Relaxed structures from a DFT study of S on As's site at the Ga core of the perfect 60° dislocation in GaAs (F-43m)

They can include metastable forms and reference structures, such as a clean host or a free molecule. Learned potentials proposed many of the starting structures, and made any amorphous part.

The defect in the dipole's cell (As287Ga288S, net moment 1 μB), relaxed in r2SCAN:
576
Lattice="18.9511 -19.7375 -0.8986 22.6495 19.7375 0.508 0 0 16.0337" pbc="T T T"
As 24.818 -0.43 -0.226
As 23.017 -3.708 0.011
Ga 18.337 -2.879 -0.002
Ga 25.322 -2.868 0.013
Ga 23.182 -6.171 0.14
As 16.101 -3.753 0.086
As 20.642 -16.859 0.208
Ga 23.024 -16.025 0.206
As 23.189 -13.559 0.235
As 25.607 -10.275 0.23
Ga 20.928 -9.451 0.221
As 20.874 -6.991 0.162
As 27.958 -6.919 0.206
Ga 16.269 -6.193 0.223
As 30.341 -3.433 0.183
Ga 16.101 -16.028 0.251
As 16.272 -13.579 0.326
Ga 25.554 -12.766 0.252
Ga 18.58 -12.738 0.263
As 18.622 -10.284 0.266
Ga 27.953 -9.439 0.271
Ga 30.301 -5.991 0.275
Ga 14.071 -9.477 0.387
As 14.012 -7.057 0.39
Ga 11.645 -3.017 0.418
As 11.139 -0.643 0.387
As 11.785 -10.282 0.514
Ga 32.874 -2.723 0.471
Ga 9.474 -6.367 0.623
As 7.162 -7.048 0.729
As 9.471 -3.985 0.747
As 40.438 -0.438 0.66
As 33.533 -0.281 0.707
Ga 35.94 0.434 0.668
As 36.422 2.866 0.825
Ga 5.171 -2.857 0.878
Ga 1.206 0.442 1.046
As 32.137 6.363 1.049
Ga 34.45 7.053 0.972
As 5.712 -0.441 1.073
Ga 8.137 0.33 1.068
As 8.822 2.743 1.139
As 29.893 3.093 1.148
Ga 32.104 3.983 1.061
Ga 29.811 10.283 1.171
Ga 11.358 3.45 1.267
As 11.315 6.001 1.252
Ga 13.651 6.922 1.329
Ga 27.548 7.096 1.266
As 13.657 9.444 1.277
As 27.517 9.51 1.271
Ga 16.001 10.271 1.35
Ga 25.329 13.593 1.345
Ga 25.446 3.742 1.421
As 18.405 6.152 1.411
As 25.309 6.189 1.361
Ga 20.71 6.982 1.408
As 20.668 9.444 1.379
Ga 22.972 10.282 1.356
As 23.027 12.739 1.382
As 16.064 12.76 1.352
Ga 18.424 13.554 1.396
As 25.503 16.043 1.421
As 14.446 -0.543 1.547
As 16.254 2.834 1.465
As 23.211 2.861 1.511
Ga 18.556 3.686 1.495
As 18.626 16.019 1.454
Ga 21 16.863 1.465
Ga 16.675 0.386 1.669
Ga 23.617 0.421 1.736
As 21.362 -0.441 1.751
As 28.266 -0.363 1.778
As 19.521 -3.716 2.024
Ga 21.797 -2.881 1.985
Ga 30.278 0.865 2.019
As 26.604 -3.657 2.061
Ga 14.934 -2.928 2.072
Ga 28.951 -2.77 2.118
As 17.178 -16.879 2.245
Ga 19.524 -16.021 2.214
Ga 22.039 -12.734 2.239
As 22.092 -10.269 2.227
Ga 24.423 -9.454 2.224
As 17.421 -7.012 2.227
As 24.388 -6.978 2.16
Ga 19.7 -6.17 2.158
Ga 26.715 -6.137 2.186
As 19.706 -13.563 2.26
Ga 15.183 -12.725 2.348
As 29.118 -10.317 2.294
Ga 17.485 -9.457 2.276
As 31.476 -6.885 2.309
As 15.2 -10.292 2.376
Ga 12.871 -6.263 2.413
Ga 33.85 -6.111 2.444
As 12.751 -3.851 2.4
Ga 10.639 -9.518 2.544
As 34.012 -3.619 2.489
As 10.614 -7.121 2.599
Ga 36.453 -2.861 2.56
As 36.985 -0.431 2.671
Ga 39.361 0.421 2.669
Ga 6.073 -6.207 2.759
Ga 8.461 -3.094 2.794
Ga 32.562 0.709 2.764
As 6.159 -3.776 2.857
Ga 35.463 3.794 2.87
As 35.54 6.214 2.949
As 2.276 -0.414 3.045
As 33.18 3.064 2.981
As 9.05 -0.727 3.096
Ga 4.653 0.435 3.076
As 5.203 2.863 3.106
Ga 7.653 3.62 3.138
Ga 30.99 7.108 3.098
As 30.968 9.51 3.146
Ga 28.773 3.91 3.188
As 7.759 6.112 3.162
As 28.711 6.317 3.242
Ga 10.139 6.891 3.235
As 12.669 2.705 3.311
Ga 12.488 10.32 3.26
Ga 26.389 10.315 3.291
As 26.423 12.748 3.334
Ga 13.147 0.235 3.429
As 26.609 2.911 3.423
Ga 14.989 3.636 3.426
As 14.878 6.122 3.357
As 21.881 6.16 3.418
Ga 17.206 6.966 3.401
Ga 24.159 7.008 3.37
As 17.179 9.444 3.363
As 24.111 9.458 3.353
Ga 19.508 10.263 3.383
As 19.572 12.729 3.398
Ga 21.9 13.565 3.396
Ga 24.434 16.892 3.441
As 19.767 2.858 3.525
Ga 22.041 3.704 3.5
As 22.099 16.023 3.46
As 17.899 -0.445 3.721
Ga 20.158 0.411 3.715
Ga 27.043 0.49 3.731
As 24.818 -0.431 3.783
As 23.016 -3.709 4.019
Ga 18.338 -2.879 4.007
Ga 25.322 -2.869 4.021
Ga 23.182 -6.172 4.149
As 16.102 -3.753 4.095
As 20.635 -16.857 4.211
Ga 23.019 -16.025 4.212
As 23.187 -13.559 4.243
As 25.606 -10.276 4.238
Ga 20.929 -9.451 4.23
As 20.874 -6.991 4.171
As 27.957 -6.921 4.214
Ga 16.269 -6.192 4.232
As 30.339 -3.436 4.192
Ga 16.121 -16.032 4.275
As 16.277 -13.579 4.335
Ga 25.553 -12.766 4.26
Ga 18.581 -12.737 4.273
As 18.624 -10.283 4.275
Ga 27.952 -9.44 4.279
Ga 30.299 -5.991 4.283
Ga 14.07 -9.477 4.396
As 14.013 -7.056 4.399
Ga 11.646 -3.018 4.426
As 11.139 -0.644 4.395
As 11.786 -10.286 4.522
Ga 32.874 -2.737 4.496
Ga 9.475 -6.368 4.632
As 7.164 -7.054 4.736
As 40.433 -0.434 4.665
As 33.516 -0.318 4.727
Ga 35.921 0.438 4.685
As 9.472 -3.987 4.755
As 36.462 2.864 4.846
Ga 5.171 -2.858 4.888
Ga 32.127 3.967 5.027
Ga 34.443 7.047 4.976
As 5.711 -0.442 5.083
Ga 8.135 0.33 5.077
Ga 1.201 0.444 5.053
As 8.821 2.743 5.147
As 32.132 6.355 5.075
As 29.896 3.112 5.179
Ga 29.815 10.276 5.177
Ga 11.357 3.45 5.276
As 11.315 6.002 5.26
Ga 13.651 6.924 5.338
Ga 27.559 7.08 5.267
As 13.656 9.445 5.285
As 27.521 9.499 5.275
Ga 25.455 3.74 5.425
As 18.405 6.153 5.42
As 25.314 6.186 5.368
Ga 20.711 6.983 5.417
As 20.669 9.444 5.388
Ga 15.999 10.276 5.355
Ga 22.972 10.282 5.365
As 23.027 12.739 5.392
As 16.06 12.767 5.355
Ga 18.422 13.559 5.403
Ga 25.329 13.593 5.354
As 25.503 16.044 5.431
As 16.255 2.835 5.474
As 23.217 2.861 5.517
Ga 18.557 3.687 5.505
As 18.621 16.023 5.46
Ga 20.996 16.866 5.471
As 14.447 -0.543 5.555
Ga 16.676 0.387 5.678
Ga 23.617 0.42 5.745
As 21.362 -0.441 5.76
As 28.272 -0.36 5.784
As 19.521 -3.716 6.033
Ga 21.797 -2.881 5.994
Ga 30.277 0.883 6.042
As 26.604 -3.657 6.069
Ga 14.934 -2.928 6.081
Ga 28.95 -2.769 6.126
Ga 19.535 -16.021 6.229
Ga 22.04 -12.733 6.248
As 22.093 -10.268 6.236
Ga 24.424 -9.453 6.233
As 17.422 -7.012 6.236
As 24.389 -6.978 6.169
Ga 19.7 -6.17 6.167
Ga 26.715 -6.136 6.194
As 17.199 -16.882 6.265
As 19.709 -13.563 6.27
As 29.117 -10.319 6.302
Ga 17.485 -9.457 6.284
As 31.475 -6.887 6.317
Ga 15.182 -12.726 6.354
As 15.2 -10.293 6.383
Ga 12.872 -6.263 6.421
As 12.752 -3.851 6.409
Ga 10.639 -9.518 6.55
Ga 33.852 -6.122 6.459
As 34.017 -3.638 6.506
As 10.615 -7.121 6.608
Ga 36.452 -2.864 6.572
As 36.983 -0.433 6.679
Ga 39.36 0.421 6.679
Ga 6.076 -6.213 6.767
Ga 8.461 -3.094 6.801
Ga 32.567 0.717 6.775
As 6.16 -3.781 6.865
Ga 35.456 3.787 6.87
As 33.168 3.076 6.997
As 35.541 6.21 6.953
As 9.049 -0.728 7.103
As 2.272 -0.412 7.052
Ga 4.65 0.437 7.083
As 5.198 2.865 7.114
Ga 7.649 3.62 7.146
Ga 30.991 7.114 7.106
Ga 28.765 3.91 7.201
As 7.758 6.112 7.17
Ga 10.138 6.89 7.243
As 30.967 9.514 7.16
As 12.669 2.705 7.318
As 28.714 6.317 7.254
Ga 12.486 10.32 7.268
Ga 26.393 10.31 7.295
As 26.425 12.744 7.34
Ga 13.147 0.235 7.437
As 26.603 2.911 7.438
Ga 14.989 3.636 7.434
As 14.878 6.123 7.365
As 21.885 6.16 7.426
Ga 17.205 6.969 7.408
Ga 24.163 7.006 7.377
As 17.177 9.447 7.369
As 24.114 9.456 7.361
Ga 19.506 10.265 7.39
As 19.57 12.731 7.405
Ga 21.898 13.567 7.404
Ga 24.431 16.894 7.449
As 19.772 2.859 7.534
Ga 22.048 3.703 7.508
As 22.096 16.025 7.467
As 17.9 -0.445 7.73
Ga 20.16 0.411 7.724
Ga 27.045 0.491 7.737
As 24.82 -0.432 7.791
As 23.016 -3.709 8.028
Ga 18.338 -2.878 8.015
Ga 25.322 -2.869 8.029
As 16.102 -3.752 8.103
As 20.637 -16.857 8.229
Ga 23.02 -16.025 8.225
As 25.606 -10.276 8.247
Ga 20.929 -9.451 8.238
As 20.875 -6.991 8.179
As 27.957 -6.921 8.223
Ga 16.27 -6.192 8.24
Ga 23.182 -6.172 8.157
As 30.339 -3.437 8.199
Ga 16.122 -16.032 8.283
As 16.278 -13.579 8.341
As 23.188 -13.559 8.252
Ga 25.553 -12.766 8.269
Ga 18.582 -12.737 8.281
As 18.624 -10.283 8.283
Ga 27.952 -9.44 8.288
Ga 30.299 -5.991 8.291
Ga 14.071 -9.477 8.402
As 14.013 -7.056 8.407
Ga 11.646 -3.018 8.434
As 11.139 -0.644 8.402
As 11.787 -10.287 8.529
Ga 32.876 -2.74 8.503
Ga 9.475 -6.368 8.639
As 7.165 -7.056 8.748
As 40.433 -0.434 8.675
As 33.521 -0.321 8.735
Ga 35.923 0.437 8.693
As 9.472 -3.986 8.763
As 36.463 2.864 8.849
Ga 5.17 -2.857 8.893
Ga 32.129 3.965 9.04
Ga 34.443 7.046 8.975
As 5.71 -0.441 9.088
Ga 8.134 0.33 9.084
Ga 1.201 0.444 9.062
As 32.133 6.353 9.086
As 8.82 2.743 9.154
As 29.897 3.11 9.193
Ga 29.817 10.273 9.191
Ga 11.357 3.451 9.284
As 11.314 6.002 9.268
Ga 13.65 6.923 9.346
Ga 27.559 7.084 9.273
As 13.656 9.445 9.293
As 27.522 9.501 9.285
Ga 25.459 3.74 9.44
As 18.405 6.153 9.426
As 25.316 6.187 9.379
Ga 20.711 6.983 9.424
As 20.668 9.444 9.394
Ga 16 10.273 9.366
Ga 22.972 10.282 9.371
As 23.027 12.739 9.397
As 16.062 12.762 9.369
Ga 18.422 13.557 9.412
Ga 25.329 13.592 9.36
As 25.503 16.043 9.436
As 16.254 2.835 9.481
As 23.221 2.861 9.53
Ga 18.557 3.687 9.511
As 18.622 16.021 9.47
Ga 20.996 16.866 9.482
As 14.446 -0.543 9.563
Ga 16.675 0.386 9.686
As 21.365 -0.44 9.769
As 28.273 -0.361 9.793
Ga 23.621 0.421 9.754
As 19.521 -3.715 10.041
Ga 21.797 -2.88 10.002
As 26.605 -3.657 10.077
Ga 14.934 -2.928 10.089
Ga 28.951 -2.769 10.132
Ga 30.276 0.881 10.057
Ga 19.527 -16.021 10.243
As 22.092 -10.269 10.245
Ga 24.423 -9.454 10.241
As 17.422 -7.011 10.244
As 24.388 -6.978 10.177
Ga 19.7 -6.169 10.175
Ga 26.715 -6.137 10.202
As 17.184 -16.88 10.282
As 19.707 -13.563 10.279
Ga 22.039 -12.734 10.258
As 29.118 -10.318 10.311
Ga 17.486 -9.456 10.292
As 31.475 -6.887 10.326
Ga 15.185 -12.725 10.358
As 15.201 -10.292 10.391
Ga 12.872 -6.263 10.429
As 12.751 -3.851 10.418
Ga 33.852 -6.12 10.47
As 34.016 -3.633 10.518
Ga 10.639 -9.517 10.554
As 10.614 -7.12 10.616
Ga 36.453 -2.865 10.581
As 36.988 -0.434 10.686
Ga 39.362 0.421 10.688
Ga 6.073 -6.207 10.773
Ga 8.461 -3.094 10.809
Ga 32.565 0.7 10.78
As 6.159 -3.776 10.872
Ga 35.464 3.792 10.868
As 33.181 3.06 11.012
As 35.543 6.213 10.956
As 9.05 -0.727 11.111
As 2.276 -0.414 11.059
Ga 4.653 0.436 11.091
As 5.203 2.864 11.123
Ga 30.998 7.1 11.118
Ga 7.652 3.62 11.154
Ga 28.775 3.921 11.205
As 7.759 6.112 11.178
As 30.971 9.504 11.175
As 12.669 2.705 11.326
As 28.713 6.325 11.265
Ga 10.139 6.89 11.252
Ga 12.487 10.32 11.277
Ga 26.389 10.313 11.302
As 26.424 12.747 11.348
Ga 13.147 0.235 11.445
Ga 14.989 3.636 11.442
As 14.878 6.122 11.374
As 21.882 6.16 11.433
Ga 17.206 6.966 11.417
Ga 24.159 7.008 11.383
As 17.179 9.444 11.379
As 24.111 9.458 11.368
Ga 19.508 10.263 11.398
As 19.571 12.729 11.413
Ga 21.9 13.565 11.411
As 19.768 2.858 11.54
As 26.617 2.913 11.455
Ga 22.042 3.704 11.514
As 22.099 16.023 11.474
Ga 24.434 16.892 11.456
As 17.899 -0.445 11.738
Ga 20.158 0.411 11.731
Ga 27.05 0.491 11.747
As 24.823 -0.43 11.802
As 23.018 -3.708 12.036
Ga 18.338 -2.879 12.023
Ga 25.323 -2.868 12.038
As 16.101 -3.753 12.111
As 20.643 -16.859 12.234
Ga 23.025 -16.025 12.231
Ga 20.928 -9.451 12.247
As 20.874 -6.991 12.188
As 27.957 -6.921 12.231
Ga 16.27 -6.192 12.248
Ga 23.182 -6.171 12.166
As 30.341 -3.437 12.207
Ga 16.108 -16.029 12.305
As 23.189 -13.559 12.26
Ga 25.554 -12.766 12.277
Ga 18.581 -12.738 12.291
As 18.622 -10.284 12.292
As 25.606 -10.275 12.256
Ga 27.953 -9.439 12.296
Ga 30.299 -5.992 12.3
As 16.273 -13.579 12.35
Ga 14.073 -9.475 12.41
As 14.013 -7.055 12.416
Ga 11.645 -3.017 12.442
As 11.139 -0.642 12.412
As 11.786 -10.278 12.537
Ga 32.874 -2.743 12.519
Ga 9.474 -6.367 12.647
As 40.439 -0.438 12.681
As 33.533 -0.31 12.747
Ga 35.934 0.427 12.703
As 7.162 -7.048 12.753
As 9.471 -3.986 12.771
Ga 5.171 -2.856 12.902
As 36.432 2.861 12.865
Ga 32.134 3.965 13.025
Ga 34.452 7.06 12.974
As 5.712 -0.441 13.098
Ga 8.137 0.33 13.093
Ga 1.206 0.442 13.07
As 32.148 6.35 13.113
As 8.822 2.743 13.163
As 29.899 3.152 13.227
Ga 29.812 10.283 13.192
Ga 11.358 3.45 13.292
As 11.315 6.001 13.277
Ga 27.55 7.091 13.28
As 13.657 9.444 13.301
As 27.518 9.507 13.292
Ga 25.448 3.743 13.443
As 18.405 6.152 13.435
As 25.31 6.189 13.385
Ga 13.651 6.923 13.354
Ga 20.71 6.982 13.432
As 20.668 9.444 13.403
Ga 16.001 10.271 13.374
Ga 22.971 10.282 13.38
As 23.027 12.739 13.407
As 16.063 12.76 13.377
Ga 18.424 13.554 13.42
Ga 25.329 13.593 13.369
As 25.503 16.043 13.446
As 16.254 2.835 13.49
As 23.213 2.86 13.535
Ga 18.556 3.686 13.519
As 18.626 16.018 13.477
Ga 21 16.863 13.489
As 14.446 -0.543 13.572
Ga 16.675 0.386 13.694
As 21.361 -0.442 13.776
As 28.285 -0.357 13.807
Ga 23.616 0.42 13.761
As 19.52 -3.718 14.049
Ga 21.796 -2.882 14.011
Ga 30.259 0.925 14.042
As 26.608 -3.652 14.086
Ga 14.934 -2.928 14.098
Ga 28.958 -2.77 14.144
Ga 19.536 -16.02 14.246
Ga 24.425 -9.452 14.25
As 24.39 -6.976 14.186
Ga 19.698 -6.173 14.184
Ga 26.717 -6.133 14.211
As 17.197 -16.884 14.283
As 19.71 -13.563 14.287
Ga 22.041 -12.732 14.265
As 22.093 -10.267 14.253
As 29.118 -10.318 14.319
Ga 17.48 -9.463 14.301
As 17.419 -7.016 14.253
As 31.476 -6.888 14.334
Ga 15.179 -12.738 14.369
As 15.192 -10.302 14.4
Ga 12.872 -6.261 14.438
As 12.751 -3.85 14.426
Ga 33.852 -6.125 14.477
As 34.022 -3.639 14.523
Ga 10.64 -9.515 14.566
As 10.614 -7.119 14.625
Ga 36.46 -2.87 14.588
As 36.999 -0.441 14.694
Ga 39.371 0.416 14.695
Ga 6.073 -6.207 14.782
Ga 8.461 -3.094 14.818
Ga 32.535 0.7 14.779
As 6.159 -3.776 14.881
Ga 35.44 3.799 14.88
S 33.146 3.098 15.005
As 35.516 6.215 14.967
As 9.051 -0.727 15.12
As 2.277 -0.414 15.069
Ga 4.654 0.436 15.1
As 5.204 2.864 15.132
Ga 30.979 7.127 15.118
Ga 7.653 3.62 15.163
Ga 28.741 3.943 15.229
As 7.76 6.112 15.187
As 30.966 9.525 15.175
As 12.669 2.705 15.335
As 28.701 6.342 15.277
Ga 10.139 6.89 15.26
Ga 12.487 10.318 15.285
Ga 26.388 10.314 15.312
As 14.878 6.122 15.382
As 21.881 6.16 15.442
Ga 17.206 6.966 15.426
Ga 24.158 7.009 15.393
As 17.179 9.444 15.388
As 24.111 9.458 15.377
Ga 19.508 10.263 15.408
As 19.572 12.728 15.423
As 26.423 12.748 15.357
Ga 21.9 13.564 15.421
Ga 13.147 0.235 15.454
As 19.767 2.858 15.549
As 26.597 2.912 15.455
Ga 14.989 3.636 15.451
Ga 22.041 3.704 15.523
As 22.099 16.022 15.484
Ga 24.434 16.891 15.466
As 17.898 -0.446 15.746
Ga 20.158 0.41 15.74
Ga 27.045 0.491 15.756
